Relaxed structures from a DFT study of interstitial Na in YAl3N4 (Cm)

They can include metastable forms and reference structures, such as a clean host or a free molecule. Learned potentials proposed many of the starting structures, and made any amorphous part.

A periodic cell (Al27N36NaY9, charge +1), relaxed in r2SCAN:
73
Lattice="0 -9.8123 0 9.1326 0 5.0285 -8.6343 -4.9061 5.0669" pbc="T T T"
N -0.294 -8.184 1.237
N 0.004 -4.894 1.354
N 0.006 -1.663 1.354
Al 1.432 -8.184 1.981
Al 1.746 -4.965 2.044
Al 1.747 -1.588 2.045
Al -1.4 -11.442 2.5
Al -1.401 -4.924 2.501
Al -1.501 -8.183 2.588
N -1.195 -3.276 3.437
N -1.321 -9.84 3.543
N -1.321 -6.526 3.542
N 4.863 -4.876 3.537
N 4.865 -1.687 3.537
N 4.97 -8.187 3.642
N 1.152 -8.184 3.859
N 1.266 -4.945 3.92
N 1.268 -1.609 3.921
N -4.671 -13.088 4.029
N -4.726 -9.843 3.971
N -4.726 -6.525 3.971
N 7.17 -6.503 3.995
N 7.173 -0.057 3.995
Al -5.667 -11.454 4.419
Al -5.664 -4.912 4.417
Al 0.426 -3.278 4.394
Al 0.333 -9.818 4.468
Al -5.557 -8.185 4.47
Al 0.333 -6.551 4.468
Al 6.408 -4.789 4.674
Al 6.408 -1.768 4.676
Al 6.516 -8.187 4.84
Y 3.161 -8.186 4.889
Y 3.213 -4.924 4.99
Y -2.618 -3.282 5.009
Y 3.214 -1.633 4.99
Y -8.565 -11.409 5.053
Y -2.836 -9.861 5.145
Y -8.543 -8.186 5.084
Y -2.834 -6.512 5.144
Y -8.565 -4.959 5.056
N -6.334 -14.668 6.253
N -6.335 -11.51 6.256
N 3.345 -9.778 6.293
N 3.347 -6.592 6.29
N 3.383 -3.278 6.336
N -2.413 -11.52 6.433
N -2.56 -8.187 6.43
N -2.413 -4.857 6.433
N 0.179 -3.281 6.417
N 0.13 -9.783 6.482
N -5.852 -8.182 6.547
N 0.132 -6.588 6.481
Na -4.687 -13.09 6.6
N 5.986 -4.903 6.588
N 5.985 -1.652 6.59
N 5.941 -8.183 6.673
Al -0.649 -11.453 7.059
Al -0.649 -4.921 7.061
Al 4.984 -9.816 7.162
Al -0.844 -8.185 7.152
Al 4.983 -6.55 7.162
Al 5.015 -3.278 7.178
Al 1.881 -9.784 7.418
Al 1.884 -6.585 7.417
Al 1.879 -3.279 7.389
Al -4.012 -8.187 7.571
Al -3.109 -11.425 8.083
Al -3.109 -4.948 8.083
N 1.914 -11.453 8.315
N 1.915 -4.916 8.315
N 2.005 -8.184 8.433
N -1.328 -8.184 9.072

A periodic cell (Al27N36NaY9, charge -1), relaxed in r2SCAN:
73
Lattice="0 -9.8123 0 9.1326 0 5.0285 -8.6343 -4.9061 5.0669" pbc="T T T"
N 0.218 -8.177 1.421
N 0.224 -4.948 1.401
N 0.218 -1.642 1.379
N 2.768 -3.279 2.386
Al 1.75 -1.634 2.411
Al -1.285 -8.162 2.527
Al 1.742 -8.22 2.491
N 2.774 -6.569 2.455
Al -1.301 -4.945 2.506
Al 1.752 -4.925 2.485
Al -1.268 -1.669 2.5
N 2.783 -9.836 2.718
Al 4.681 -9.826 2.682
Al 4.654 -3.298 2.664
Al 4.664 -6.564 2.751
Al -5.435 -8.262 3.323
N -1.352 -9.829 3.445
N -1.366 -6.543 3.53
N -1.332 -3.308 3.459
N -4.573 -9.888 3.622
N 4.962 -8.206 3.623
N -4.621 -6.634 3.588
N 4.93 -4.906 3.616
N -4.568 -3.162 3.563
N 5.011 -1.672 3.571
Al -5.494 -4.871 3.992
N 0.975 -11.482 4.187
N 0.99 -8.186 4.248
N 1.044 -4.924 4.247
Al 6.541 -8.216 4.513
Al 6.525 -4.909 4.501
Al 6.578 -1.652 4.509
Al 0.19 -9.837 4.587
Al 0.188 -6.55 4.65
Al 0.195 -3.299 4.609
Y 3.162 -1.613 4.718
Y 3.168 -8.297 4.87
Y 3.186 -4.879 4.956
Y -2.894 -3.349 5.043
Y -8.508 -11.479 5.056
Y -2.862 -9.824 5.058
Y -8.331 -8.197 5.089
Y -2.995 -6.549 5.1
Y -8.282 -4.904 5.081
Na -5.494 -11.635 5.296
N 3.39 -6.625 6.204
N 3.387 -3.107 6.296
N -2.758 -11.493 6.402
N 3.399 -9.953 6.375
N -2.665 -8.202 6.426
N 6.202 -8.166 6.429
N 6.169 -4.949 6.414
N 6.209 -1.666 6.427
N -0.098 -13.093 6.531
N -0.135 -9.849 6.517
N -2.621 -4.932 6.463
N -0.052 -6.566 6.566
Al 5.418 -9.81 6.916
Al 5.186 -6.546 6.867
Al 5.292 -3.338 6.885
Al -1.01 -11.488 7.142
Al -0.948 -8.178 7.174
Al 1.76 -6.545 7.232
Al -0.917 -4.936 7.193
Al 1.683 -3.304 7.248
Al 1.612 -9.849 7.263
Al 3.655 -11.452 7.754
N 1.956 -4.918 8.107
N 1.869 -11.467 8.229
N 1.895 -8.218 8.161
N -1.285 -11.461 9.031
N -1.178 -8.211 9.083
N -1.171 -4.914 9.087

A periodic cell (Al27N36NaY9, charge -1, atomic moments summing to 0.9 μB), relaxed in r2SCAN:
73
Lattice="0 -9.8123 0 9.1326 0 5.0285 -8.6343 -4.9061 5.0669" pbc="T T T"
N 0.219 -8.182 1.406
N 0.217 -4.951 1.406
N 0.21 -1.663 1.371
N 2.776 -6.565 2.438
Al 1.733 -1.659 2.418
Al -1.3 -8.177 2.502
Al 1.748 -8.214 2.482
Al -1.301 -4.954 2.503
Al 1.747 -4.916 2.481
Al -1.286 -1.661 2.486
N 2.778 -9.85 2.557
N 2.779 -3.279 2.557
Al 4.675 -9.829 2.67
Al 4.667 -6.566 2.748
Al 4.675 -3.302 2.67
N -1.329 -9.827 3.445
N -1.33 -3.304 3.449
N -1.346 -6.566 3.513
N -4.574 -9.913 3.607
N 4.954 -8.215 3.612
N -4.642 -6.566 3.633
N 4.955 -4.916 3.611
N -4.579 -3.212 3.609
N 5.024 -1.66 3.557
Al -5.506 -8.261 3.837
Al -5.506 -4.871 3.838
N 0.981 -11.472 4.193
N 1.027 -8.198 4.244
N 1.026 -4.932 4.244
Al 6.533 -8.211 4.515
Al 6.534 -4.917 4.516
Al 6.573 -1.66 4.52
Al 0.199 -9.834 4.592
Al 0.204 -6.565 4.639
Al 0.198 -3.297 4.595
Y 3.173 -1.662 4.7
Y 3.183 -8.286 4.905
Y 3.184 -4.847 4.903
Y -2.852 -9.819 5.041
Y -2.858 -3.315 5.043
Y -8.49 -11.473 5.051
Y -8.305 -8.22 5.074
Y -2.934 -6.567 5.089
Y -8.31 -4.917 5.075
Na -5.473 -11.453 5.28
N 3.386 -6.566 6.165
N 3.404 -10.008 6.321
N 3.4 -3.129 6.32
N -2.746 -11.473 6.404
N -2.648 -8.208 6.428
N 6.168 -8.164 6.43
N 6.167 -4.967 6.432
N -2.649 -4.927 6.428
N 6.176 -1.661 6.442
N -0.115 -13.096 6.521
N -0.115 -9.847 6.518
N -0.059 -6.565 6.555
Al 5.308 -9.776 6.896
Al 5.137 -6.566 6.885
Al 5.304 -3.356 6.897
Al -0.997 -11.471 7.146
Al 1.661 -9.834 7.24
Al -0.93 -8.188 7.182
Al 1.779 -6.565 7.207
Al -0.932 -4.942 7.183
Al 1.661 -3.297 7.242
Al 3.654 -11.47 7.741
N 1.923 -8.209 8.106
N 1.922 -4.921 8.111
N 1.872 -11.47 8.214
N -1.274 -11.47 9.037
N -1.179 -8.213 9.086
N -1.182 -4.915 9.086

A periodic cell (Al27N36NaY9, atomic moments summing to 0.4 μB), relaxed in r2SCAN:
73
Lattice="0 -9.8123 0 9.1326 0 5.0285 -8.6343 -4.9061 5.0669" pbc="T T T"
N 0.228 -8.185 1.406
N 0.234 -4.957 1.407
N 0.213 -1.646 1.369
N 2.764 -3.283 2.362
Al 1.745 -1.648 2.402
Al -1.273 -8.175 2.517
Al 1.745 -8.217 2.485
N 2.775 -6.576 2.455
Al -1.285 -4.948 2.504
Al 1.761 -4.927 2.487
Al -1.267 -1.663 2.495
N 2.778 -9.843 2.565
Al 4.67 -9.831 2.669
Al 4.645 -3.303 2.656
Al 4.66 -6.566 2.753
N -1.334 -9.831 3.448
Al -5.438 -8.231 3.372
N -1.312 -3.306 3.448
N -1.333 -6.555 3.512
N -4.582 -9.87 3.629
N 4.95 -8.217 3.617
N -4.616 -6.581 3.642
N 4.917 -4.906 3.624
N -4.578 -3.204 3.618
N 4.999 -1.669 3.561
Al -5.498 -4.878 3.845
N 1 -11.478 4.185
N 1.019 -8.201 4.25
N 1.063 -4.924 4.257
Al 6.526 -8.213 4.515
Al 6.513 -4.909 4.506
Al 6.558 -1.66 4.513
Al 0.201 -9.842 4.593
Al 0.213 -6.559 4.639
Al 0.212 -3.297 4.601
Y 3.172 -1.632 4.731
Y 3.18 -8.288 4.888
Y 3.194 -4.889 4.974
Y -2.844 -3.321 5.045
Y -8.52 -11.475 5.057
Y -2.85 -9.822 5.055
Y -8.349 -8.213 5.095
Y -2.916 -6.569 5.096
Y -8.32 -4.911 5.07
Na -5.486 -11.529 5.304
N 3.399 -6.633 6.248
N 3.398 -3.115 6.327
N -2.756 -11.478 6.41
N 3.4 -9.963 6.37
N -2.661 -8.213 6.433
N 6.189 -8.164 6.443
N -2.651 -4.929 6.435
N 6.17 -4.949 6.428
N 6.184 -1.666 6.447
N -0.115 -13.093 6.525
N -0.125 -9.848 6.523
N -0.069 -6.567 6.557
Al 5.385 -9.802 6.912
Al 5.204 -6.542 6.886
Al 5.304 -3.342 6.907
Al -1.012 -11.477 7.151
Al -0.95 -8.189 7.184
Al 1.732 -6.559 7.233
Al -0.94 -4.936 7.187
Al 1.619 -9.844 7.272
Al 1.658 -3.29 7.25
Al 3.649 -11.456 7.764
N 1.932 -4.918 8.11
N 1.868 -11.468 8.237
N 1.896 -8.211 8.176
N -1.301 -11.463 9.036
N -1.192 -8.211 9.09
N -1.193 -4.918 9.087

A periodic cell (Al54N72NaY18, charge +1), relaxed in r2SCAN:
145
Lattice="-6.4205 -3.2708 -10.0826 -5.9223 -11.4476 0.0128 -11.8446 6.5415 0.0256" pbc="T T T"
Y -12.289 -4.888 -10.053
Y -18.221 3.221 -10.055
Y -18.312 -9.751 -10.007
Y -18.298 -3.32 -9.978
Y -12.28 -1.596 -10.026
Y -18.296 -0.076 -10.046
N -12.492 -13.092 -8.804
N -21.798 -8.139 -8.803
N -21.794 -4.957 -8.81
N -12.265 -9.742 -8.74
N -17.959 -8.095 -8.679
N -12.154 -6.536 -8.719
N -17.927 -4.979 -8.675
N -12.192 -3.257 -8.709
N -18.068 -1.686 -8.658
N -12.193 0.071 -8.684
N -18.22 1.55 -8.722
N -15.421 -9.824 -8.585
N -9.498 -8.214 -8.591
N -15.311 -6.542 -8.613
N -9.557 -4.914 -8.609
N -15.368 -3.245 -8.558
N -9.627 -1.629 -8.598
Na -20.17 -6.547 -8.535
N -15.423 0.038 -8.542
Al -10.823 -13.088 -8.063
Al -10.549 -9.853 -8.037
Al -16.207 -8.165 -8.04
Al -10.468 -6.566 -7.976
Al -16.181 -4.907 -8.029
Al -10.504 -3.284 -7.957
Al -16.499 1.675 -8.018
Al -16.363 -1.609 -7.924
Al -10.494 0.013 -7.94
Al -13.684 -9.82 -7.612
Al -13.586 -6.546 -7.582
Al -7.815 -4.921 -7.628
Al -13.631 -3.246 -7.58
Al -19.574 -1.648 -7.575
Al -7.912 -1.639 -7.631
Al -13.655 0.023 -7.569
Al -18.679 -8.233 -7.039
Al -18.671 -4.854 -7.045
N -13.578 -11.445 -6.632
N -13.57 -8.182 -6.607
N -7.64 -6.56 -6.63
N -13.56 -4.903 -6.61
N -7.708 -3.28 -6.634
N -13.509 -1.617 -6.6
N -19.32 -3.222 -6.505
N -13.396 1.588 -6.48
N -19.231 -6.539 -6.428
N -5.204 -1.637 -6.179
N -11.056 -9.829 -6.137
N -11.073 -6.56 -6.107
N -11.068 -3.301 -6.089
N -17.016 1.678 -6.133
N -17.021 -8.222 -6.046
N -17.014 -4.859 -6.045
N -16.889 -1.551 -6.039
N -10.978 -0.059 -6.041
Al -11.96 -11.445 -5.62
Al -11.94 -8.2 -5.592
Al -6.023 -6.494 -5.611
Al -11.94 -4.925 -5.576
Al -6.077 -3.261 -5.631
Al -11.909 -1.664 -5.563
Al -17.789 -3.078 -5.395
Al -11.868 1.46 -5.364
Al -17.741 -6.544 -5.265
Y -9.114 -9.822 -5.058
Y -21.002 -6.54 -5.103
Y -15.077 1.663 -5.071
Y -15.033 -8.222 -4.985
Y -9.136 -6.567 -5.028
Y -15.028 -4.889 -4.983
Y -9.15 -3.277 -4.984
Y -14.96 -1.595 -4.955
Y -9.047 -0.008 -4.966
N -8.968 -11.483 -3.73
N -8.995 -8.204 -3.678
N -14.92 -6.562 -3.679
N -8.988 -4.943 -3.682
N -14.878 0.083 -3.666
N -14.893 3.302 -3.723
N -12.244 -8.185 -3.55
N -6.326 -6.526 -3.592
N -14.878 -3.264 -3.642
N -6.315 -3.27 -3.581
N -8.961 -1.639 -3.638
N -6.312 0.003 -3.582
N -8.978 1.63 -3.609
N -12.244 -4.918 -3.534
N -18.164 -3.247 -3.504
N -12.233 -1.633 -3.517
N -18.12 -6.561 -3.413
N -12.189 1.617 -3.444
Al -7.277 -4.913 -2.96
Al -7.292 -11.448 -2.905
Al -7.295 -8.157 -2.914
Al -13.203 -6.557 -2.912
Al -13.188 -3.277 -2.883
Al -7.244 -1.634 -2.929
Al -13.204 0.009 -2.871
Al -7.253 1.634 -2.897
Al -13.224 3.258 -2.896
Al -10.468 -8.194 -2.554
Al -10.456 -4.942 -2.572
Al -16.406 -3.256 -2.575
Al -4.527 -3.266 -2.607
Al -10.446 -1.611 -2.553
Al -16.403 0.027 -2.599
Al -4.521 -0.008 -2.599
Al -16.352 -6.555 -2.495
Al -10.432 1.63 -2.473
N -16.284 -4.882 -1.651
N -16.29 -1.614 -1.677
N -10.334 -9.834 -1.586
N -4.423 -4.901 -1.615
N -10.269 -3.279 -1.632
N -4.413 -1.641 -1.618
N -10.381 -6.556 -1.542
N -10.343 -0.015 -1.491
N -10.317 3.275 -1.513
N -7.847 -8.168 -1.067
N -13.793 -6.529 -1.058
N -7.85 -4.922 -1.096
N -7.8 -1.622 -1.059
N -1.928 -0.01 -1.084
N -13.795 3.251 -1.06
N -13.726 -3.267 -0.981
N -13.779 -0.011 -1.031
N -7.807 1.644 -1.024
Al -8.73 -6.558 -0.557
Al -14.741 -4.906 -0.567
Al -2.83 -4.923 -0.563
Al -8.656 -3.267 -0.613
Al -14.745 -1.62 -0.576
Al -2.807 -1.639 -0.57
Al -8.705 -9.816 -0.544
Al -8.691 0.011 -0.518
Al -8.713 3.278 -0.5
Y -5.868 -8.142 0.012
Y -5.932 -4.871 -0.013
Y -11.692 -3.261 -0.043

A periodic cell (Al54N72NaY18, charge -1, atomic moments summing to 0.9 μB), relaxed in r2SCAN:
145
Lattice="-6.4205 -3.2708 -10.0826 -5.9223 -11.4476 0.0128 -11.8446 6.5415 0.0256" pbc="T T T"
Y -18.293 0.027 -10.055
Na -21.072 -4.869 -9.849
N -12.13 -3.339 -8.79
N -12.117 0.001 -8.795
N -12.149 -13.07 -8.705
N -12.135 -9.885 -8.706
N -18.099 -8.176 -8.694
N -12.143 -6.609 -8.741
N -9.467 -4.975 -8.656
N -18.134 -4.892 -8.711
N -9.475 -1.668 -8.66
N -18.124 -1.627 -8.727
N -18.044 1.675 -8.709
N -15.392 -9.816 -8.632
N -15.424 -6.538 -8.616
N -15.428 -3.261 -8.612
N -15.403 0.044 -8.569
Al -16.365 -8.18 -7.994
Al -16.388 -4.9 -7.977
Al -10.413 -3.325 -8.044
Al -16.409 -1.612 -8.017
Al -10.404 -0.01 -8.041
Al -10.469 -6.627 -7.889
N -9.548 -8.263 -7.834
Al -16.402 1.689 -7.82
Al -10.572 -13.099 -7.69
Al -10.564 -9.85 -7.675
N -21.365 -8.141 -7.717
N -21.375 -4.938 -7.668
Al -13.627 -3.305 -7.699
Al -13.587 0.01 -7.671
Al -13.635 -9.827 -7.609
Al -13.64 -6.561 -7.642
Al -7.711 -4.912 -7.642
Al -7.722 -1.649 -7.61
Al -19.554 -1.662 -7.482
Al -19.512 -8.169 -7.449
Al -19.477 -4.915 -7.385
N -13.421 -1.664 -6.765
N -13.534 -4.901 -6.663
N -13.6 -11.455 -6.606
N -13.52 -8.171 -6.65
N -7.551 -6.505 -6.641
N -7.645 -3.299 -6.645
N -13.414 1.548 -6.595
N -19.218 -6.553 -6.508
N -19.269 -3.266 -6.525
N -10.989 -3.302 -6.185
N -10.963 -0.024 -6.192
N -16.857 -8.204 -6.129
N -11.095 -6.511 -6.056
N -16.814 -4.89 -6.08
N -16.919 -1.609 -6.128
N -17.011 1.595 -5.972
N -11.231 -9.829 -5.888
N -5.339 -1.644 -5.914
Al -11.903 -4.902 -5.66
Al -11.833 -1.651 -5.739
Al -11.817 1.623 -5.662
Al -6.023 -6.551 -5.609
Al -17.751 -3.263 -5.56
Al -12.031 -11.456 -5.45
Al -11.948 -8.155 -5.532
Al -17.697 -6.544 -5.534
Al -6.07 -3.306 -5.53
Y -9.121 -9.844 -5.159
Y -20.979 -6.518 -5.209
Y -14.952 -1.591 -5.245
Y -9.102 -6.585 -5.094
Y -15.006 1.646 -5.085
Y -14.973 -8.188 -5.031
Y -14.928 -4.823 -4.972
Y -9.107 -3.295 -5.017
Y -9.13 0 -4.991
N -8.957 -11.479 -3.759
N -14.854 3.319 -3.8
N -8.995 -8.23 -3.737
N -14.848 -6.524 -3.719
N -8.955 -4.953 -3.694
N -14.8 -3.047 -3.667
N -8.951 -1.651 -3.67
N -12.094 -1.617 -3.7
N -14.81 -0.108 -3.709
N -12.098 1.705 -3.661
N -8.939 1.651 -3.656
N -6.397 -6.575 -3.641
N -18.067 -6.542 -3.576
N -12.171 -4.935 -3.639
N -18.179 -3.276 -3.609
N -12.224 -8.168 -3.503
N -6.366 -3.27 -3.546
N -6.342 0.002 -3.457
Al -12.934 0.105 -3.157
Al -12.923 -3.304 -3.106
Al -13.144 3.331 -3.057
Al -7.311 -8.205 -2.986
Al -13.15 -6.567 -2.962
Al -19.107 -4.938 -2.973
Al -7.267 -4.912 -2.927
Al -7.274 -1.634 -2.907
Al -7.259 1.646 -2.894
Al -16.531 0.032 -2.79
Al -16.504 -3.257 -2.737
Al -4.543 -3.218 -2.745
Al -10.427 -8.203 -2.584
Al -16.36 -6.549 -2.632
Al -10.398 -4.946 -2.573
Al -4.501 -0.012 -2.636
Al -10.383 -1.638 -2.542
Al -10.39 1.684 -2.542
Al -14.537 -1.592 -2.247
N -4.46 -4.906 -1.926
N -16.256 -4.85 -1.838
N -16.33 -1.598 -1.8
N -4.368 -1.655 -1.656
N -10.272 -9.843 -1.604
N -10.287 -6.559 -1.58
N -10.323 -3.3 -1.577
N -10.338 0.018 -1.572
N -10.323 3.321 -1.56
N -13.626 -3.134 -1.362
N -13.642 -0.06 -1.407
N -13.713 3.246 -1.223
N -7.788 -8.2 -1.094
N -13.74 -6.48 -1.132
N -1.8 -0.038 -1.107
N -7.731 -4.92 -1.039
Al -14.601 -4.758 -0.953
N -7.841 -1.634 -1.042
Al -14.624 1.564 -1.043
N -7.84 1.676 -1.031
Al -8.658 -9.858 -0.577
Al -2.754 -1.673 -0.634
Al -8.663 -6.549 -0.548
Al -8.684 -3.298 -0.529
Al -8.716 0.015 -0.529
Al -8.714 3.336 -0.528
Y -5.846 -8.203 -0.037
Y -11.824 -6.513 0.006
Y -5.68 -4.977 -0.01
Y -17.559 -4.883 0.009
Y -11.869 -3.271 0.026
Y -5.854 -1.71 -0.033
Y -11.906 0.012 -0.002
Y -5.86 1.603 -0.017

A periodic cell (Al54N72NaY18, atomic moments summing to 0.5 μB), relaxed in r2SCAN:
145
Lattice="-6.4205 -3.2708 -10.0826 -5.9223 -11.4476 0.0128 -11.8446 6.5415 0.0256" pbc="T T T"
Y -18.304 -9.777 -10.055
Y -12.309 -8.235 -10.056
Y -18.344 -6.561 -10.05
Na -21.085 -5.044 -9.865
N -12.191 -6.57 -8.75
N -12.183 -3.308 -8.775
N -18.131 -1.632 -8.761
N -12.167 0.011 -8.763
N -12.186 -13.089 -8.68
N -12.173 -9.898 -8.717
N -18.155 -8.177 -8.664
N -18.189 -4.921 -8.69
N -9.514 -4.936 -8.652
N -18.095 1.673 -8.685
N -15.438 -9.808 -8.615
N -9.539 -8.262 -8.635
N -15.473 -6.533 -8.604
N -15.471 -3.261 -8.608
N -9.515 -1.652 -8.633
N -15.443 0.049 -8.568
Al -16.42 -8.175 -7.973
Al -10.47 -6.584 -8.021
Al -16.445 -4.904 -7.968
Al -10.469 -3.296 -8.033
Al -16.432 -1.611 -8.015
Al -10.454 -0.001 -8.015
Al -10.55 -9.871 -7.794
Al -16.45 1.682 -7.802
Al -10.605 -13.118 -7.669
N -21.421 -4.959 -7.731
Al -13.672 -3.292 -7.677
N -15.488 3.287 -7.698
Al -13.675 -9.832 -7.616
Al -13.691 -6.55 -7.649
Al -7.767 -4.902 -7.637
Al -19.612 -1.656 -7.625
Al -7.752 -1.648 -7.588
Al -13.637 0.016 -7.644
Al -19.561 -8.173 -7.413
Al -19.549 -4.928 -7.386
N -13.54 -8.171 -6.671
N -7.68 -6.561 -6.681
N -13.567 -4.915 -6.663
N -13.495 -1.657 -6.721
N -13.599 -11.435 -6.597
N -7.685 -3.303 -6.609
N -19.407 -3.211 -6.581
N -19.292 -6.546 -6.467
N -13.462 1.545 -6.546
N -11.042 -6.553 -6.159
N -11.054 -3.292 -6.18
N -10.998 -0.018 -6.159
N -16.904 -8.195 -6.102
N -16.903 -4.867 -6.077
N -16.984 -1.607 -6.135
N -11.147 -9.771 -5.979
N -17.081 1.57 -5.961
N -5.362 -1.642 -5.893
Al -11.921 -4.931 -5.702
Al -11.895 -1.633 -5.705
Al -11.957 -8.149 -5.581
Al -6.099 -6.571 -5.613
Al -17.845 -3.237 -5.601
Al -11.861 1.627 -5.612
Al -12.018 -11.421 -5.483
Al -17.759 -6.541 -5.506
Al -6.106 -3.308 -5.495
Y -15.029 -1.53 -5.206
Y -9.123 -9.858 -5.057
Y -21.023 -6.561 -5.13
Y -15.066 1.639 -5.055
Y -14.992 -8.173 -5.043
Y -9.138 -6.547 -5.034
Y -14.99 -4.785 -4.995
Y -9.181 -3.263 -5.018
Y -9.14 0.015 -4.989
N -8.985 -11.507 -3.709
N -9.021 -8.199 -3.705
N -14.882 -6.492 -3.742
N -12.188 -4.934 -3.674
N -8.999 -4.905 -3.678
N -14.849 -3.022 -3.678
N -12.162 -1.582 -3.655
N -8.973 -1.637 -3.666
N -8.964 1.674 -3.666
N -14.906 3.271 -3.718
N -6.412 -6.538 -3.597
N -18.245 -3.26 -3.63
N -14.859 -0.075 -3.618
N -12.141 1.717 -3.605
N -12.244 -8.157 -3.546
N -18.128 -6.556 -3.54
N -6.352 -3.281 -3.484
N -6.351 0.029 -3.479
Al -12.96 -3.297 -3.126
Al -7.335 -8.177 -2.954
Al -13.177 -6.554 -2.987
Al -13.009 0.158 -3.046
Al -13.199 3.306 -2.971
Al -19.13 -4.943 -2.935
Al -7.322 -4.884 -2.909
Al -7.29 -1.627 -2.91
Al -7.283 1.662 -2.905
Al -16.56 -3.245 -2.753
Al -4.702 -6.464 -2.692
Al -10.47 -8.189 -2.572
Al -16.395 -6.543 -2.648
Al -10.442 -4.923 -2.557
Al -4.541 -3.253 -2.611
Al -4.536 -0.011 -2.601
Al -10.42 -1.615 -2.543
Al -10.414 1.699 -2.546
Al -14.578 -1.59 -2.223
N -16.31 -4.841 -1.858
N -16.374 -1.611 -1.774
N -4.448 -4.913 -1.652
N -10.306 -9.829 -1.592
N -10.354 -6.547 -1.572
N -10.384 -3.271 -1.57
N -4.385 -1.637 -1.61
N -10.353 0.037 -1.584
N -10.331 3.339 -1.576
N -13.661 -3.155 -1.386
N -13.717 -0.031 -1.258
N -13.767 -6.476 -1.156
N -7.833 -8.18 -1.072
N -1.818 -0.013 -1.075
N -13.759 3.241 -1.101
N -7.852 -4.904 -1.041
Al -14.642 -4.769 -0.993
N -7.883 -1.622 -1.048
N -7.861 1.686 -1.038
Al -14.645 1.583 -0.664
Al -8.692 -9.843 -0.555
Al -2.773 -1.638 -0.587
Al -8.737 -6.548 -0.536
Al -8.756 -3.269 -0.526
Al -8.741 0.029 -0.534
Al -8.732 3.345 -0.543
Y -5.891 -8.229 -0.024
Y -17.571 -4.886 0.026
Y -5.907 -1.67 -0.031
Y -11.883 -0.023 0.003
Y -5.894 1.629 -0.006
Y -11.851 3.312 0.026

A periodic cell (Al27N36NaY9, charge +1), relaxed in HSE06:
73
Lattice="0 -9.8123 0 9.1326 0 5.0285 -8.6343 -4.9061 5.0669" pbc="T T T"
N -0.306 -8.185 1.236
N -0.001 -4.897 1.348
N 0.001 -1.663 1.348
Al 1.416 -8.183 1.977
Al 1.743 -4.965 2.035
Al 1.744 -1.587 2.035
Al -1.397 -11.443 2.501
Al -1.398 -4.928 2.502
Al -1.504 -8.187 2.593
N -1.192 -3.279 3.439
N -1.326 -6.529 3.55
N 4.866 -4.876 3.545
N 4.867 -1.686 3.545
N -1.327 -9.844 3.551
N 4.969 -8.187 3.642
N 1.162 -8.181 3.861
N 1.277 -4.946 3.916
N 1.278 -1.604 3.916
N -4.661 -13.088 4.038
N -4.721 -9.842 3.977
N -4.722 -6.524 3.977
N 7.169 -6.503 3.993
N 7.17 -0.054 3.993
Al -5.671 -11.455 4.416
Al -5.67 -4.91 4.414
Al 0.437 -3.276 4.384
Al 0.335 -9.816 4.463
Al -5.559 -8.184 4.471
Al 0.335 -6.549 4.463
Al 6.411 -4.787 4.681
Al 6.412 -1.769 4.681
Al 6.511 -8.185 4.84
Y 3.167 -8.185 4.895
Y 3.219 -4.924 4.991
Y -2.609 -3.282 5.01
Y 3.221 -1.632 4.99
Y -8.573 -11.412 5.054
Y -2.831 -9.862 5.148
Y -8.545 -8.187 5.084
Y -2.83 -6.512 5.147
Y -8.573 -4.957 5.055
N -6.348 -14.662 6.246
N -6.348 -11.514 6.248
N 3.345 -9.779 6.29
N 3.345 -6.591 6.289
N 3.385 -3.278 6.33
N -2.412 -11.52 6.429
N -2.562 -8.187 6.427
N -2.411 -4.856 6.429
N 0.186 -3.278 6.41
N 0.133 -9.782 6.48
N -5.854 -8.183 6.548
N 0.133 -6.587 6.481
Na -4.704 -13.089 6.612
N 5.986 -4.902 6.593
N 5.986 -1.654 6.593
N 5.939 -8.183 6.674
Al -0.644 -11.452 7.052
Al -0.644 -4.917 7.052
Al 4.981 -9.818 7.164
Al -0.844 -8.185 7.15
Al 4.981 -6.549 7.165
Al 5.015 -3.277 7.182
Al 1.884 -9.787 7.42
Al 1.885 -6.586 7.42
Al 1.885 -3.28 7.39
Al -4.006 -8.187 7.576
Al -3.106 -11.424 8.08
Al -3.107 -4.949 8.079
N 1.908 -11.455 8.318
N 1.908 -4.917 8.319
N 2.001 -8.186 8.437
N -1.326 -8.185 9.074

A periodic cell (Al27N36NaY9, net moment 1 μB), relaxed in HSE06:
73
Lattice="0 -9.8123 0 9.1326 0 5.0285 -8.6343 -4.9061 5.0669" pbc="T T T"
N -0.281 -8.183 1.242
N -0.005 -4.907 1.354
N -0.009 -1.655 1.359
Al 1.443 -8.183 1.976
Al 1.74 -4.967 2.038
Al 1.737 -1.588 2.041
Al -1.41 -11.431 2.534
Al -1.404 -4.943 2.527
Al -1.49 -8.184 2.595
N -1.157 -3.284 3.424
N -1.296 -9.811 3.542
N -1.299 -6.557 3.542
N 4.876 -4.877 3.54
N 4.875 -1.684 3.538
N 4.968 -8.187 3.681
N 1.282 -11.414 3.921
N 1.195 -8.181 3.864
N 1.283 -4.952 3.919
N -4.739 -13.094 3.979
N -4.729 -9.823 3.985
N -4.727 -6.54 3.987
N 7.165 -6.504 4.046
N 7.165 -0.052 4.043
Al -5.661 -11.445 4.413
Al -5.666 -4.925 4.414
Al 0.437 -3.279 4.398
Al 0.345 -9.807 4.461
Al -5.555 -8.183 4.483
Al 0.344 -6.558 4.46
Al 6.412 -4.79 4.688
Al 6.412 -1.767 4.687
Y 3.177 -8.185 4.921
Al 6.507 -8.184 4.868
Y -2.69 -3.277 4.855
Y 3.227 -4.934 4.978
Y 3.228 -1.623 4.977
Y -8.569 -11.417 5.054
Y -2.812 -9.927 5.135
Y -8.553 -8.187 5.102
Y -2.809 -6.45 5.142
Y -8.573 -4.953 5.061
N -6.336 -14.667 6.252
N -6.332 -11.512 6.252
N 3.343 -9.787 6.305
N 3.342 -6.583 6.305
N 3.371 -3.279 6.296
N -2.565 -8.188 6.399
N 0.228 -3.278 6.417
N -2.402 -11.575 6.464
N 0.132 -9.787 6.477
N 0.13 -6.583 6.476
N -2.402 -4.801 6.461
Na -4.649 -13.093 6.61
N -5.871 -8.183 6.554
N 5.975 -4.897 6.593
N 5.974 -1.657 6.591
N 5.939 -8.183 6.694
Al -0.65 -11.477 7.023
Al -0.65 -4.892 7.024
Al -0.862 -8.187 7.14
Al 4.98 -9.82 7.183
Al 4.979 -6.548 7.184
Al 4.991 -3.277 7.152
Al 1.876 -9.787 7.428
Al 1.874 -6.586 7.428
Al 1.905 -3.281 7.4
Al -3.986 -8.187 7.562
Al -3.085 -11.437 8.096
Al -3.086 -4.936 8.094
N 1.911 -11.45 8.323
N 1.905 -4.924 8.325
N 1.988 -8.185 8.448
N -1.325 -8.185 9.076
